Relaxed point defects in Ti8CN4 (P-4m2)

Each is one defect in a periodic cell, named by the atoms that it adds and removes. Nearby atoms may have rearranged, and its site needn't be the most stable one. Unless it was free, the lattice is the bulk crystal's, which may come from another functional.

One interstitial He atom (C2HeN8Ti16, net moment 0.9 μB), relaxed in r2SCAN with the lattice free:
27
Lattice="4.222 -4.2074 -0.0082 -0.0056 -8.4204 -0.0137 0.0169 21.037 -8.6121" pbc="T T T"
C 4.221 8.423 -8.608
N 2.125 10.538 -8.585
C 4.231 12.644 -8.597
N 2.109 14.738 -8.595
Ti 4.227 10.54 -8.451
Ti 4.235 14.749 -8.445
Ti 2.12 6.255 -6.555
N 4.214 6.326 -6.456
Ti 2.112 10.578 -6.513
Ti 0.065 8.423 -6.389
Ti 4.176 8.43 -6.384
N 0.015 14.748 -6.447
Ti 0.033 6.324 -4.449
Ti 4.213 6.293 -4.435
N 4.208 0.02 -4.283
N 4.214 4.19 -4.29
Ti 2.106 0.257 -4.161
Ti 2.089 4.152 -4.163
He 2.518 -1.501 -3.764
Ti 4.212 -4.236 -2.196
Ti 0.004 4.363 -2.17
N 2.102 -4.221 -2.137
N 2.112 0.031 -2.121
Ti 2.13 -2.106 -1.995
Ti 2.036 2.131 -2.024
Ti 2.101 -8.387 -0.126
Ti 2.107 -4.19 -0.121
